Relaxed surfaces of La4Ni3O10 (Cmce)

Miller indices refer to the conventional cell with roughly a = 5.4 Å, b = 28.0 Å, c = 5.5 Å. A slab's termination, or an adsorbate's site, needn't be the most stable one. Unless it was free, the lattice is the bulk crystal's, which may come from another functional.

A (010) slab with CO added as an adsorbate (1 C, 8 La, 6 Ni and 21 O atoms, net moment 2.8 μB), relaxed in RPBE with the first 24 atoms held:
36
Lattice="5.4334 0 0 0 5.5541 0 0 0 28.2978" pbc="T T F"
O 2.826 3.117 6.66
O 0.11 5.209 6.66
La 5.204 2.887 7.074
La 2.488 5.44 7.074
O 3.848 1.151 8.516
O 1.132 1.621 8.516
Ni 0 0.027 8.839
Ni 2.716 2.746 8.839
O 4.331 3.912 9.067
O 1.614 4.414 9.067
O 5.383 0.379 10.843
O 2.666 2.394 10.843
La 0.201 2.794 10.92
La 2.918 5.533 10.92
O 4.289 3.95 12.577
O 1.572 4.376 12.577
Ni 2.716 2.775 12.879
Ni 0 5.552 12.879
O 3.861 1.173 13.181
O 1.144 1.599 13.181
La 2.515 0.017 14.838
La 5.231 2.756 14.838
O 2.766 3.156 14.915
O 0.05 5.171 14.915
O 3.824 1.138 16.687
O 1.107 1.627 16.686
Ni 2.713 2.805 16.918
Ni 5.431 5.526 16.917
O 4.293 3.941 17.244
O 1.572 4.396 17.239
La 2.933 0.115 18.669
La 0.216 2.672 18.698
O 5.316 0.346 19.103
O 2.604 2.44 19.09
C 5.044 3.605 21.775
O 4.687 4.031 22.771

A (010) slab with CO added as an adsorbate (1 C, 8 La, 6 Ni and 21 O atoms, net moment 2.5 μB), relaxed in RPBE with the first 24 atoms held:
36
Lattice="5.4334 0 0 0 5.5541 0 0 0 28.2978" pbc="T T F"
O 2.826 3.117 6.66
O 0.11 5.209 6.66
La 5.204 2.887 7.074
La 2.488 5.44 7.074
O 3.848 1.151 8.516
O 1.132 1.621 8.516
Ni 0 0.027 8.839
Ni 2.716 2.746 8.839
O 4.331 3.912 9.067
O 1.614 4.414 9.067
O 5.383 0.379 10.843
O 2.666 2.394 10.843
La 0.201 2.794 10.92
La 2.918 5.533 10.92
O 4.289 3.95 12.577
O 1.572 4.376 12.577
Ni 2.716 2.775 12.879
Ni 0 5.552 12.879
O 3.861 1.173 13.181
O 1.144 1.599 13.181
La 2.515 0.017 14.838
La 5.231 2.756 14.838
O 2.766 3.156 14.915
O 0.05 5.171 14.915
O 3.831 1.127 16.672
Ni 5.424 0.04 16.839
O 1.016 1.686 16.75
Ni 2.703 2.828 16.903
O 4.3 4.058 17.232
O 1.524 4.534 17.263
La 2.981 0.124 18.761
O 2.65 2.507 18.84
La 0.255 2.973 18.808
C 5.343 5.344 20.024
O 5.012 1.017 20.268
O 1.094 4.908 20.322

A (131) slab (24 La, 18 Ni and 60 O atoms, net moment 24.1 μB), relaxed in r2SCAN:
102
Lattice="7.7115 0 0 -2.024 15.0876 0 0 0 26.1116" pbc="T T F"
O 1.752 2.042 7.892
O 3.57 7.075 7.868
O 5.584 2.14 7.957
Ni 3.647 2.473 8.007
Ni -0.164 2.444 8.079
La 5.363 8.256 8.694
La 1.834 8.262 8.759
O -0.264 12.921 8.793
O 3.61 12.894 8.863
O 3.553 4.095 8.954
O 3.565 9.982 9.042
O -0.171 10.157 9.125
O -0.143 4.012 9.185
La 1.779 0.004 9.298
La 5.575 0.01 9.258
Ni 3.628 5.903 9.468
O 5.613 5.948 9.46
Ni -0.223 5.834 9.613
O 7.521 1.265 9.652
La 1.656 11.812 9.747
La 5.561 11.827 9.723
O 3.697 1.489 9.752
O 1.668 6.001 9.796
O -0.288 7.663 9.807
La 5.526 3.5 10.346
La 1.782 3.46 10.447
O 3.697 7.607 10.408
Ni -0.231 9.442 10.884
O 5.58 9.545 10.893
O 1.577 14.011 10.853
O 1.66 9.355 10.987
Ni 3.613 9.524 10.969
O 5.623 13.896 11.025
O 3.82 5.128 11.291
O -0.366 5.495 11.529
O 5.611 0.677 11.59
Ni 3.692 0.817 11.585
Ni 7.539 0.869 11.597
O 1.766 1.015 11.617
O 3.535 11.405 11.78
O -0.173 11.399 11.914
O 7.256 2.812 12.049
La 5.456 6.873 12.097
La 1.685 6.853 12.163
O 3.87 2.63 12.34
O -0.285 8.549 12.615
O 1.73 4.286 12.765
O 3.672 8.788 12.781
La 3.637 13.607 12.761
La -0.293 13.65 12.758
Ni -0.192 4.433 13.056
Ni 3.664 4.433 13.056
O 3.655 0.078 13.331
O 5.597 4.58 13.347
La 1.666 10.347 13.351
La 5.596 10.303 13.353
O 7.612 0.317 13.496
O 3.457 6.236 13.772
La 5.642 2.013 13.948
La 1.871 1.993 14.015
O 0.071 6.054 14.063
O 5.476 12.554 14.197
O 1.768 12.548 14.331
O 5.561 7.851 14.494
Ni -0.212 7.997 14.514
Ni 3.635 8.048 14.527
O 1.716 8.189 14.521
O -0.018 3.37 14.583
O 3.507 3.738 14.82
O -0.32 10.057 15.087
Ni 1.69 14.43 15.143
O 3.643 14.598 15.124
O -0.277 14.409 15.218
Ni 5.534 14.512 15.227
O 3.726 9.943 15.259
O 3.63 1.259 15.704
La 5.545 5.406 15.664
La 1.801 5.366 15.765
O -0.097 1.202 16.305
O 5.659 2.865 16.316
O 3.63 7.377 16.36
La -0.258 12.127 16.389
La 3.647 12.141 16.365
Ni -0.162 3.032 16.498
O -0.194 7.601 16.459
Ni 3.7 2.962 16.643
O 1.714 2.918 16.652
La 5.548 8.862 16.813
O -0.241 4.854 16.927
La 1.752 8.856 16.854
O 5.474 13.796 16.986
O 1.738 13.972 17.069
O 3.774 4.771 17.158
O 1.693 11.059 17.249
O 5.567 11.032 17.318
La 1.964 0.61 17.418
La 5.494 0.604 17.353
Ni -0.22 6.422 18.032
Ni 3.681 6.393 18.104
O 3.757 1.791 18.243
O 1.744 6.726 18.155
O 5.575 6.824 18.22

A (171) slab (32 La, 24 Ni and 80 O atoms, net moment 32 μB), relaxed in r2SCAN:
136
Lattice="7.7115 0 0 -2.1521 19.3975 0 0 0 26.8721" pbc="T T F"
O 5.577 3.462 7.971
O 1.773 0.243 8.265
O 1.714 5.876 8.338
O 3.423 17.791 8.346
O 5.519 6.15 8.415
O 3.564 12.435 8.352
O -0.284 14.374 8.38
La 3.736 4.663 8.838
La -0.314 4.652 8.873
O 5.524 10.555 9.136
O 5.421 16.083 9.103
O 7.471 2.033 9.199
Ni 5.578 2.178 9.242
La 5.397 18.734 9.219
Ni 1.72 1.895 9.25
O 3.674 2.179 9.288
Ni 3.584 10.867 9.333
La 1.633 13.458 9.348
La 5.439 13.481 9.271
La 1.476 18.702 9.298
O 1.619 10.908 9.45
Ni -0.393 15.934 9.4
Ni 3.527 16.265 9.398
Ni -0.32 10.75 9.512
O 1.564 16.108 9.538
La 1.67 7.782 9.571
La 5.537 8.01 9.59
O 3.516 9.131 10.223
O 3.645 14.644 10.438
O -0.502 17.577 10.368
O 5.572 0.672 10.451
O -0.163 9.165 10.507
O -0.542 12.306 10.512
O 1.593 3.626 10.564
O -0.264 6.393 10.585
O 3.65 6.331 10.727
O 5.644 3.566 10.81
O 1.767 0.934 10.928
O 3.741 11.818 11.046
O 3.575 17.258 11.017
O -0.454 15.005 11.099
La -0.224 2.027 11.714
La 3.716 2.003 11.746
O 1.624 13.374 11.815
O 1.69 7.798 11.997
Ni -0.221 7.909 12.04
Ni 3.608 7.974 12.013
La 1.71 10.738 12.012
O 1.508 18.74 11.986
Ni -0.393 18.821 12.028
Ni 3.468 18.874 12.042
O 5.557 8.096 12.085
La 5.541 10.742 12.104
Ni -0.308 13.419 12.105
Ni 3.534 13.422 12.092
La 1.548 16.102 12.081
La 5.368 16.081 12.102
O 5.425 18.961 12.098
La 1.72 5.314 12.269
La 5.498 5.418 12.29
O 5.454 13.456 12.358
O 3.454 9.602 13.149
O 3.558 3.88 13.171
O -0.136 11.857 13.153
O -0.261 6.467 13.304
O 3.351 14.917 13.3
O -0.427 17.364 13.254
O 5.516 1.068 13.365
O -0.085 3.67 13.507
O 3.706 6.772 13.618
O -0.072 9.219 13.572
O 3.54 17.669 13.569
O 1.873 0.858 13.701
O 3.415 12.278 13.719
O -0.175 14.534 13.723
O 5.537 10.679 14.514
La 5.493 18.718 14.582
La 1.559 18.822 14.604
O 5.566 5.175 14.774
Ni -0.189 5.262 14.83
Ni 3.672 5.315 14.845
La 1.731 8.034 14.791
La 5.623 8.055 14.771
Ni -0.255 10.714 14.78
Ni 3.588 10.716 14.767
La 5.45 13.393 14.769
O 5.433 16.04 14.787
Ni 3.5 16.227 14.832
O 1.771 5.396 14.886
La 1.569 13.398 14.861
Ni -0.329 16.162 14.859
O 1.589 16.338 14.875
La 1.715 2.735 15.127
O 1.656 10.762 15.057
La 5.655 2.712 15.158
O 3.733 9.131 15.773
O -0.462 12.318 15.826
O 3.665 3.804 15.944
O -0.296 6.878 15.856
O 7.499 1.172 16.062
O -0.371 17.805 16.145
O 3.838 1.113 16.308
O 3.543 17.742 16.287
O -0.141 4.067 16.421
O -0.366 9.492 16.434
O 3.821 11.83 16.36
O 3.442 14.971 16.365
O 3.781 6.559 16.504
O -0.237 15.005 16.649
O 1.716 8.028 17.334
La 5.454 16.126 17.282
La 1.609 16.353 17.301
O 1.66 13.228 17.422
Ni 3.599 13.386 17.36
Ni -0.247 7.871 17.474
Ni 3.672 8.202 17.473
La 1.646 10.678 17.524
Ni -0.305 13.268 17.539
Ni -0.147 2.56 17.63
O 1.757 2.56 17.584
Ni 3.711 2.843 17.622
La 1.803 5.434 17.574
La 5.552 10.655 17.601
O 5.672 2.706 17.673
La 5.594 5.402 17.653
O 5.467 13.581 17.736
O 5.57 8.053 17.77
La 1.695 0.076 18.034
La 5.746 0.086 17.999
O -0.143 6.345 18.527
O 3.563 9.762 18.492
O -0.285 11.701 18.521
O 5.472 17.986 18.458
O 1.565 18.26 18.534
O 3.658 4.495 18.608
O 7.566 1.277 18.901

A (132) slab (40 La, 30 Ni and 100 O atoms, net moment 40 μB), relaxed in r2SCAN with the first 61 atoms held:
170
Lattice="12.132 0 0 -4.9017 14.412 0 0 0 27.3085" pbc="T T F"
O 1.747 4.97 11.543
O 7.813 5.351 11.644
O -3.894 13.609 11.603
O 5.402 0.828 11.718
La 3.57 3.076 11.669
O -0.183 9.263 11.835
O 11.468 1.36 11.858
O 4.157 11.248 11.932
La 2.325 13.527 11.891
O -1.909 11.63 12.032
Ni 9.636 4.989 12.172
La 6.01 9.671 12.201
Ni 1.164 0.937 12.38
La 3.549 6.616 12.559
Ni -0.077 11.298 12.589
O -0.664 4.657 12.728
O 5.402 5.039 12.828
O 2.992 0.515 12.902
La 7.234 2.76 12.869
O -2.39 7.024 12.926
O 9.058 1.047 13.043
O 1.747 10.936 13.117
La 5.989 13.211 13.091
O 1.321 2.678 13.158
O 7.813 11.317 13.217
La -2.517 9.384 13.289
Ni 1.169 4.671 13.375
O 3.676 8.848 13.407
O 0.075 13.139 13.383
Ni 4.82 0.625 13.565
O 4.664 2.523 13.747
O 1.062 6.814 13.723
La 7.256 6.278 13.841
Ni 3.57 10.991 13.755
O 9.058 4.345 13.912
La 10.882 2.451 14.038
O 2.992 4.726 14.013
O 3.418 12.984 13.972
O 0.582 0.203 14.087
O 6.648 0.735 14.227
O 7.128 8.638 14.204
O -0.664 10.623 14.301
La -2.496 12.902 14.261
O 5.402 11.005 14.402
Ni 4.815 4.364 14.541
La 1.19 9.046 14.571
Ni 8.476 0.312 14.75
La -1.271 5.991 14.928
Ni 7.235 10.673 14.958
O 6.648 4.032 15.097
La 2.414 2.135 15.238
O 0.582 4.414 15.198
O 4.922 6.399 15.295
O 5.402 14.302 15.272
O 4.238 0.422 15.412
O 8.633 2.053 15.527
O -3.074 10.311 15.486
La 1.168 12.586 15.461
O 2.992 10.692 15.587
Ni 8.481 4.046 15.744
La 4.795 8.759 15.658
O 3.101 6.532 8.017
O -0.575 11.916 8.143
Ni -2.122 12.768 8.112
O 9.039 5.979 8.232
La 1.154 7.776 8.156
O 6.819 2.3 8.341
O 10.694 4.144 8.442
O 0.562 1.867 8.532
La 4.869 3.826 8.497
O 6.908 8.488 8.482
O 5.429 12.754 8.506
La 6.787 10.681 8.613
Ni -1.38 5.915 8.728
La 3.472 14.381 8.662
O -2.707 14.341 8.757
Ni 2.321 1.798 8.925
O 1.11 9.959 8.891
O 2.542 3.671 9.031
Ni 1.085 12.08 9.024
O -1.195 7.902 9.114
O 6.476 5.552 9.204
O 0.484 5.857 9.246
La 4.875 7.544 9.165
O -3.235 11.691 9.226
La 8.509 3.791 9.261
O 1.188 14.086 9.288
O 10.058 1.499 9.418
O 4.175 1.784 9.489
La 7.086 14.286 9.593
Ni 2.385 5.576 9.694
O 4.721 9.878 9.716
O 2.911 12.257 9.721
La -1.242 10.187 9.81
Ni 6.042 1.502 9.958
La 8.325 7.293 9.981
La -0.033 3.43 10.175
Ni 4.732 11.933 10.19
O 4.188 5.3 10.441
O 2.334 7.627 10.478
O -1.898 5.699 10.565
O 7.794 1.18 10.707
O 5.987 3.295 10.741
O 1.849 1.667 10.805
O 6.548 11.629 10.789
La -1.255 13.903 10.765
La 2.372 9.999 10.896
O 0.444 11.969 10.867
Ni 6 5.3 11.023
O 8.51 9.544 11.048
O 4.79 13.798 11.019
Ni 9.622 1.285 11.226
Ni -3.713 11.599 11.294
O 9.45 3.173 11.418
O 5.839 7.391 11.439
La -0.05 6.888 11.485
O -1.088 8.282 15.699
O 7.335 12.487 15.775
Ni 7.211 14.379 15.96
O 8.363 6.124 16.091
Ni -1.251 10.362 16.107
O -0.094 1.867 16.187
La 2.366 5.664 16.225
La 5.957 1.798 16.337
O 4.301 3.706 16.276
O 10.309 4.016 16.333
O -1.284 12.364 16.382
O 3.055 13.895 16.409
O 1.801 0.079 16.527
O 6.591 9.984 16.562
La 4.778 12.154 16.552
O 2.416 8.044 16.676
O 0.576 10.4 16.699
Ni 0.003 3.748 16.948
La 8.535 8.384 17.146
Ni -1.288 14.157 17.194
La 5.998 5.475 17.312
O 1.844 3.433 17.42
O 0.001 5.808 17.401
La 9.754 1.492 17.533
Ni 2.361 10.115 17.476
O 0.617 13.835 17.585
La -3.643 11.87 17.809
O 3.591 1.592 17.881
O 7.989 3.944 17.893
O 4.262 9.826 17.891
O -1.736 10.121 17.944
O 5.95 7.801 18.037
La -0.142 8.132 17.963
Ni 3.67 3.604 18.125
O 6.731 14.213 18.093
O 3.638 5.721 18.234
O 2.252 11.996 18.222
O 7.373 1.348 18.282
Ni 2.407 13.873 18.257
Ni 6.098 9.758 18.418
La 1.289 1.36 18.495
La 10.06 5.018 18.495
O -0.731 2.96 18.649
O -2.186 7.213 18.646
O 6.192 11.61 18.646
La -0.09 11.813 18.662
O -2.008 13.3 18.823
O 7.821 9.728 18.894
Ni 6.854 2.906 19.015
O 5.33 3.799 19.009
La 3.56 7.888 18.967
O 1.625 9.142 19.14
O 4.063 14.026 19.094
Ni 5.605 13.2 19.236

A (110) slab (16 La, 12 Ni and 40 O atoms, net moment 16 μB), relaxed in r2SCAN with the first 28 atoms held:
68
Lattice="5.498 0 0 0 14.1952 0 0 0 26.9814" pbc="T T F"
O 2.404 12.863 11.391
La 5.489 12.858 11.39
Ni 2.749 0.515 11.749
La 0.009 2.367 12.108
O 3.094 2.362 12.107
O 1.374 10.448 12.299
O 4.123 10.835 12.374
Ni 2.76 4.308 12.485
La 0.056 5.95 12.803
O 2.524 6.429 12.896
O 4.123 14.183 13.024
O 1.374 0.527 13.128
O 5.273 8.281 13.256
La 2.805 8.76 13.349
Ni 0.011 10.402 13.667
O 1.374 3.876 13.778
O 4.123 4.263 13.853
O 0.345 12.348 14.045
La 2.758 12.343 14.044
Ni 0 0 14.403
O 5.153 1.847 14.761
La 2.74 1.852 14.762
O 1.374 9.933 14.953
O 4.123 10.32 15.028
Ni 5.487 3.793 15.139
La 2.693 5.435 15.458
O 0.225 5.914 15.551
O 4.123 13.668 15.678
O 1.994 1.201 8.104
O 5.31 13.504 8.243
Ni 0.143 11.764 8.557
O 1.797 4.975 8.791
La 2.823 13.453 8.854
Ni 0.216 1.098 8.97
O 5.269 2.956 9.392
O 1.462 10.922 9.432
La 2.73 2.901 9.513
Ni 0.181 4.816 9.804
O 4.282 11.361 9.783
La 2.679 6.516 10.223
O 4.081 0.594 10.297
O 0.242 6.876 10.408
O 1.258 0.885 10.606
La 5.445 9.257 10.74
O 3.033 8.782 10.806
Ni 2.754 10.86 10.93
O 4.083 4.754 11.018
O 1.296 4.322 11.289
O 1.349 14.132 15.945
O 2.902 7.789 15.962
La 5.47 8.273 16.079
O 4.058 3.715 16.346
Ni 2.719 9.978 16.342
O 1.334 3.375 16.584
O 2.422 11.863 16.597
La 5.428 11.754 16.774
Ni 2.883 13.672 17.085
La 5.321 1.305 17.397
O 2.911 1.405 17.36
O 1.427 9.528 17.571
O 4.065 9.743 17.564
Ni 2.904 3.296 17.799
La 0.028 4.975 18.026
O 2.567 5.362 18.044
O 4.46 13.389 18.13
O 5.093 7.193 18.27
La 2.895 7.845 18.419
O 4.452 3.108 18.849

A (241) slab (40 La, 30 Ni and 100 O atoms, net moment 40 μB), relaxed in r2SCAN with the first 67 atoms held:
170
Lattice="12.2536 0 0 -3.7406 14.756 0 0 0 27.9038" pbc="T T F"
Ni 7.391 8.316 11.79
O 10.069 4.061 11.877
O 1.911 2.058 12.037
O 8.037 2.058 12.037
O 2.777 14.488 12.044
La 3.791 3.625 12.108
O -0.883 10.535 12.136
O 0.637 12.822 12.143
O 6.764 12.822 12.143
La -3.668 14.544 12.19
La 1.324 6.727 12.312
O 3.104 8.682 12.3
O 9.23 8.682 12.3
La 4.926 10.582 12.285
O 7.602 6.241 12.403
Ni 9.858 2.055 12.686
Ni 2.467 12.761 12.806
Ni -1.183 8.712 12.927
O 1.072 4.525 13.21
La 3.749 0.185 13.328
O 5.571 2.084 13.313
O 11.697 2.084 13.313
La 7.35 4.04 13.3
La 8.602 10.978 13.423
O 9.557 0.231 13.477
La 4.883 7.142 13.505
O -1.83 12.701 13.47
O 4.297 12.701 13.47
O 0.637 8.709 13.575
O 6.764 8.709 13.575
O 2.157 11.035 13.569
O -1.395 6.706 13.736
Ni 1.283 2.451 13.822
Ni 6.127 13.16 13.952
Ni 2.457 9.114 14.081
O 5.135 4.859 14.168
O 1.584 0.53 14.335
O 3.104 2.856 14.329
O 9.23 2.856 14.329
La 11.111 4.423 14.399
O 6.437 11.333 14.427
O 1.83 13.62 14.434
O 7.957 13.62 14.434
La 7.392 0.586 14.481
La 8.644 7.525 14.603
O -1.83 9.48 14.591
O 4.297 9.48 14.591
La -0.008 11.38 14.576
O 2.669 7.039 14.694
Ni 4.924 2.853 14.977
Ni -2.467 13.559 15.098
Ni 6.136 9.51 15.218
O 8.392 5.323 15.501
La 11.069 0.982 15.619
O 0.637 2.882 15.604
O 6.764 2.882 15.604
La 2.416 4.838 15.592
La 3.668 11.776 15.714
O 4.624 1.029 15.768
La -0.051 7.94 15.796
O -0.637 13.499 15.761
O 5.49 13.499 15.761
O 1.83 9.507 15.866
O 7.957 9.507 15.866
O -2.777 11.832 15.86
O 5.925 7.503 16.027
Ni 8.603 3.249 16.114
O 4.831 4.671 8.432
Ni 0.487 10.939 8.526
Ni 8.894 6.755 8.626
O 2.049 11.724 8.603
O 3.432 0.387 8.722
La 4.771 2.48 8.825
O 4.52 7.375 8.946
O 8.176 11.033 8.884
La -2.267 13.608 8.921
La 2.819 5.693 9.012
O -1.77 7.462 8.968
O 10.869 2.691 9.075
La 6.138 9.6 9.144
O -0.168 9.402 9.169
O 3.661 13.563 9.195
O 8.347 5.156 9.341
O 0.851 1.225 9.407
Ni 3.71 11.755 9.435
Ni 11.312 0.968 9.496
Ni 0.037 7.537 9.547
O 6.754 1.476 9.598
O -0.661 12.023 9.559
O 7.846 7.928 9.716
O 2.701 3.411 9.832
O 7.846 13.885 9.779
La 8.704 2.921 9.884
O 3.906 9.903 9.902
La 1.449 13.83 9.928
La 6.124 5.923 10.038
La -2.418 9.823 10.047
O 5.523 11.816 9.98
O 0.34 5.631 10.135
O 1.878 7.786 10.054
Ni 2.56 1.28 10.327
Ni 7.462 12.007 10.438
Ni 3.745 8.045 10.542
La 0.221 3.39 10.746
O 10.287 1.109 10.996
O 4.382 1.359 11.064
O 6.03 3.758 11.074
La 4.943 14.055 11.081
O -1.508 14.206 11.124
La 1.349 10.09 11.22
O 3.02 11.876 11.249
O -2.983 11.977 11.197
O 3.643 5.939 11.34
La 9.867 6.301 11.292
O 5.531 8.094 11.282
O 7.178 10.212 11.297
O -0.559 7.858 11.366
Ni 6.23 1.721 11.489
Ni -1.165 12.366 11.62
Ni 1.192 13.958 16.23
Ni -2.488 9.853 16.417
O 4.332 3.746 16.518
O 8.818 1.351 16.616
O 10.453 3.498 16.613
La 6.146 5.273 16.615
O 0.101 5.636 16.557
O 3.02 14.309 16.629
O -3.177 14.387 16.599
O 1.503 12.123 16.699
O 9.963 7.806 16.808
O -0.629 10.182 16.833
O 5.717 10.467 16.906
La 7.337 12.29 16.855
La 2.403 1.374 17.101
La 3.516 8.176 17.178
Ni -0.007 3.52 17.341
Ni 4.774 14.317 17.448
Ni 1.183 10.315 17.565
O 3.429 5.941 17.779
La 6.019 1.743 17.875
O 1.877 3.834 17.866
La 9.874 5.65 17.871
O -0.23 1.672 17.977
La 7.284 8.652 18.025
La -1.41 12.59 18.009
O 0.73 14.326 18.004
O 6.654 14.491 18.015
O 1.058 8.164 18.074
O 4.388 12.456 18.09
O 8.16 3.648 18.205
Ni 3.721 4.034 18.329
O 9.227 10.068 18.302
Ni 4.673 10.622 18.393
Ni 8.544 14.578 18.44
O 2.883 10.391 18.468
O 7.641 6.419 18.574
O 3.871 2.277 18.716
La 9.822 1.943 18.767
O 5.109 8.905 18.833
O 8.623 12.794 18.755
O 5.508 4.127 18.889
O -0.768 4.198 18.931
La 0.934 5.877 18.899
La 2.257 12.825 18.934
O -1.956 14.717 18.859
O 7.711 0.447 18.985
La -1.019 9.114 19.071
O 0.341 11.225 19.155
Ni 7.103 4.812 19.281
O -1.085 6.917 19.459

A (201) slab (40 La, 30 Ni and 100 O atoms, net moment 40 μB), relaxed in r2SCAN with the first 68 atoms held:
170
Lattice="12.2536 0 0 -6.1268 13.9353 0 0 0 28.3815" pbc="T T F"
O -0.637 4.08 12.07
O 5.49 4.08 12.07
O -0.637 10.25 12.07
O 5.49 10.25 12.07
O -0.637 13.66 12.07
O 5.49 13.66 12.07
O 1.503 12.054 12.524
O 7.522 6.025 12.577
Ni 7.32 0 12.676
La 1.201 1.887 12.672
Ni 7.31 3.864 12.681
La 1.244 5.537 12.651
La 7.269 8.399 12.701
Ni 1.203 10.071 12.672
La -4.942 12.049 12.68
O 7.01 1.882 12.829
O 0.991 7.911 12.776
O 3.023 0.275 13.283
O 9.15 0.275 13.283
O 3.023 3.686 13.283
O 9.15 3.686 13.283
O -3.104 9.856 13.283
O 3.023 9.856 13.283
O 11.29 1.882 13.737
O 5.055 7.911 13.79
Ni 10.98 0 13.889
La 4.845 1.887 13.893
Ni -1.264 3.864 13.885
La 4.802 5.537 13.914
La -1.223 8.399 13.865
Ni 4.843 10.071 13.894
La -1.266 12.049 13.885
O -1.475 6.025 13.989
O 4.543 12.054 14.042
O 0.556 4.08 14.496
O 6.683 4.08 14.496
O 0.556 10.25 14.496
O 6.683 10.25 14.496
O -5.571 13.66 14.496
O 0.556 13.66 14.496
O 2.588 6.025 15.003
O -3.431 12.054 14.95
Ni 2.386 0 15.103
La 8.521 1.887 15.099
Ni 2.377 3.864 15.107
La 8.564 5.537 15.078
La 2.336 8.399 15.127
Ni -3.731 10.071 15.098
La 2.378 12.049 15.107
O 8.311 7.911 15.202
O 2.076 1.882 15.255
O 4.216 0.275 15.709
O 10.343 0.275 15.709
O 4.216 3.686 15.709
O 10.343 3.686 15.709
O -1.911 9.856 15.709
O 4.216 9.856 15.709
O 6.356 1.882 16.163
O 0.121 7.911 16.216
Ni 6.046 0 16.316
La -0.089 1.887 16.32
Ni 6.056 3.864 16.311
La -0.131 5.537 16.34
La 6.097 8.399 16.291
Ni -0.09 10.071 16.32
La 6.054 12.049 16.312
O 5.844 6.025 16.415
O -0.39 12.054 16.468
La 11.17 1.91 8.259
O 0.917 0.303 8.45
O 0.891 3.632 8.398
O 6.718 0.019 8.748
O 8.818 1.914 8.706
O 6.748 3.777 8.711
Ni 8.537 3.823 9.077
La 2.21 5.587 9.127
O 2.194 8.026 9.14
Ni 2.524 10.031 9.096
Ni 2.384 13.918 9.06
O 2.225 11.982 9.225
La 2.443 1.968 9.288
La 8.624 8.174 9.317
La -3.726 12.277 9.28
O 4.04 4.158 9.441
O 8.449 5.901 9.368
O -1.739 9.883 9.394
O 10.397 3.808 9.534
O -2.046 13.829 9.481
O 10.382 0.04 9.589
O 4.252 10.118 9.807
La 6.237 1.865 10.093
Ni -0.002 3.938 10.193
La 6.126 5.446 10.185
Ni 6.094 10.033 10.232
O 6.407 12.007 10.178
Ni -6.111 13.904 10.21
O 0.208 6.025 10.34
O 6.262 7.943 10.328
La 0.01 8.39 10.334
La 0.06 12.17 10.259
O -0.132 1.907 10.428
O -4.271 9.982 10.583
O 1.668 9.975 10.816
O 8.031 0.286 10.925
O 8.057 3.562 10.929
O 1.812 3.745 10.947
O 1.828 0.174 10.962
O 3.959 1.938 11.281
O -2.402 7.878 11.298
Ni -2.439 10.06 11.341
La 3.724 12.077 11.306
Ni 3.687 0.027 11.435
Ni 3.671 3.93 11.402
La 9.753 5.437 11.449
La 3.704 8.427 11.387
La 9.821 1.86 11.535
O 3.47 6.039 11.479
O -2.741 12.037 11.495
O 1.745 4.146 16.842
O -4.427 13.643 16.818
O 1.781 13.718 16.796
O 7.873 4.027 16.859
O -4.364 10.242 16.897
O 1.761 10.168 16.991
O 3.772 12.042 17.368
La 3.581 1.907 17.539
O 9.403 1.899 17.501
O -2.441 5.94 17.462
Ni 3.6 10.031 17.536
Ni 9.682 0.016 17.551
Ni 9.679 3.84 17.606
La 3.599 5.572 17.61
O 3.498 7.945 17.647
La -2.647 12.037 17.626
La -2.645 8.418 17.683
O 5.421 10.057 18.002
O -0.749 9.902 18.083
O 11.561 0.032 18.161
O 5.687 0.266 18.198
O 5.628 3.627 18.168
O -0.641 3.852 18.156
O 1.279 1.96 18.323
Ni 1.158 0.094 18.643
La 7.172 5.575 18.637
O 7.148 7.968 18.581
La 7.405 1.857 18.664
Ni 1.202 3.822 18.666
La 1.12 11.988 18.695
O 1.008 5.794 18.82
La 0.999 8.397 18.84
O -5.22 12.147 18.825
Ni 7.265 10.181 18.948
O 3.019 0.045 19.016
O 3.015 3.79 19.108
O -3.047 10.205 19.263
O 2.724 13.673 19.299
O 3.154 10.132 19.378
O 8.88 4.181 19.462
O -1.208 7.62 19.508
La 4.808 12.021 19.64
La -1.333 5.454 19.722
O 5.028 5.824 19.686
La 4.966 8.406 19.793
O -1.068 12.225 19.763
Ni 4.706 0.172 19.853
Ni 4.75 3.763 19.888
Ni -1.268 10.36 19.855
O 5.146 1.962 20.245
O 0.476 10.149 20.28
O 6.026 10.152 20.557
